Relaxed crystal structures

NaMo6Se8 (P1), relaxed in r2SCANh:
{"group": "P1", "cell": {"a": 6.821, "b": 6.835, "c": 6.872, "alpha": 89.27, "beta": 89.36, "gamma": 89.98}, "sites": [["Na", "1a", 0, 0, 0], ["Mo", "1a", 0.2645, 0.4155, 0.4684], ["Mo", "1a", 0.4403, 0.5536, 0.7811], ["Mo", "1a", 0.4687, 0.7557, 0.4404], ["Mo", "1a", 0.5815, 0.2416, 0.6004], ["Mo", "1a", 0.6071, 0.4425, 0.2583], ["Mo", "1a", 0.7785, 0.5752, 0.5761], ["Se", "1a", 0.144, 0.7354, 0.6343], ["Se", "1a", 0.2613, 0.2344, 0.7886], ["Se", "1a", 0.2872, 0.6118, 0.1444], ["Se", "1a", 0.414, 0.1206, 0.284], ["Se", "1a", 0.6342, 0.8728, 0.7576], ["Se", "1a", 0.7604, 0.3785, 0.8967], ["Se", "1a", 0.7908, 0.7565, 0.2549], ["Se", "1a", 0.903, 0.2579, 0.4011]]}

BiMo6Se8 (R-3), relaxed in r2SCAN:
{"group": "R-3", "cell": {"a": 9.623, "c": 11.868}, "sites": [["Bi", "3a", 0, 0, 0], ["Mo", "18f", 0.0144, 0.167, 0.4065], ["Se", "6c", 0, 0, 0.2396], ["Se", "18f", -0.0017, 0.6268, 0.7481]]}

AuMo6Se8 (R-3), relaxed in r2SCAN:
{"group": "R-3", "cell": {"a": 9.942, "c": 11.092}, "sites": [["Au", "3a", 0, 0, 0], ["Mo", "18f", 0.0136, 0.1629, 0.3997], ["Se", "6c", 0, 0, 0.2189], ["Se", "18f", 0.0176, 0.3816, 0.255]]}
